Relaxed surfaces of ZrC (Fm-3m)

Miller indices refer to the conventional cell with roughly a = 4.7 Å. A slab's termination, or an adsorbate's site, needn't be the most stable one. Unless it was free, the lattice is the bulk crystal's, which may come from another functional.

A (100) slab with F added as an adsorbate (C16FZr16), relaxed in RPBE with the first 16 atoms held:
33
Lattice="6.6928 0 0 0 6.6928 0 0 0 22.0988" pbc="T T F"
Zr 0 0 6.345
Zr 3.346 0 6.345
C 1.673 1.673 6.26
C 5.02 1.673 6.26
Zr 0 3.346 6.345
Zr 3.346 3.346 6.345
C 1.673 5.02 6.26
C 5.02 5.02 6.26
C 0 0 8.607
C 3.346 0 8.607
Zr 1.673 1.673 8.634
Zr 5.02 1.673 8.634
C 0 3.346 8.607
C 3.346 3.346 8.607
Zr 1.673 5.02 8.634
Zr 5.02 5.02 8.634
C 1.673 1.673 10.932
Zr 0.015 0.015 10.987
Zr 3.331 0.015 10.987
C 5.02 1.673 11.006
Zr 0.015 3.331 10.987
Zr 3.331 3.331 10.987
C 1.673 5.02 11.006
C 5.02 5.02 10.975
Zr 5.02 1.673 13.277
C 3.366 3.366 13.31
C 6.674 3.366 13.31
Zr 1.673 5.02 13.277
Zr 5.02 5.02 13.259
C 3.366 6.674 13.31
C 6.674 6.674 13.31
Zr 1.673 1.673 13.57
F 1.675 1.675 15.537

A (100) slab with F added as an adsorbate (C16FZr16), relaxed in RPBE with the first 16 atoms held:
33
Lattice="6.6928 0 0 0 6.6928 0 0 0 22.0988" pbc="T T F"
Zr 0 0 6.345
Zr 3.346 0 6.345
C 1.673 1.673 6.26
C 5.02 1.673 6.26
Zr 0 3.346 6.345
Zr 3.346 3.346 6.345
C 1.673 5.02 6.26
C 5.02 5.02 6.26
C 0 0 8.607
C 3.346 0 8.607
Zr 1.673 1.673 8.634
Zr 5.02 1.673 8.634
C 0 3.346 8.607
C 3.346 3.346 8.607
Zr 1.673 5.02 8.634
Zr 5.02 5.02 8.634
Zr 0.022 0 10.968
Zr 3.324 0 10.968
C 1.673 1.672 11.006
C 5.02 1.692 10.973
Zr 0.012 3.346 10.987
Zr 3.334 3.346 10.987
C 1.673 5.021 11.006
C 5.02 5.001 10.973
C 3.48 0 13.205
C 6.559 0 13.205
Zr 5.02 1.66 13.233
Zr 5.02 5.032 13.233
C 0.048 3.346 13.346
C 3.298 3.346 13.346
Zr 1.673 1.631 13.399
Zr 1.673 5.062 13.399
F 1.673 0 15.021
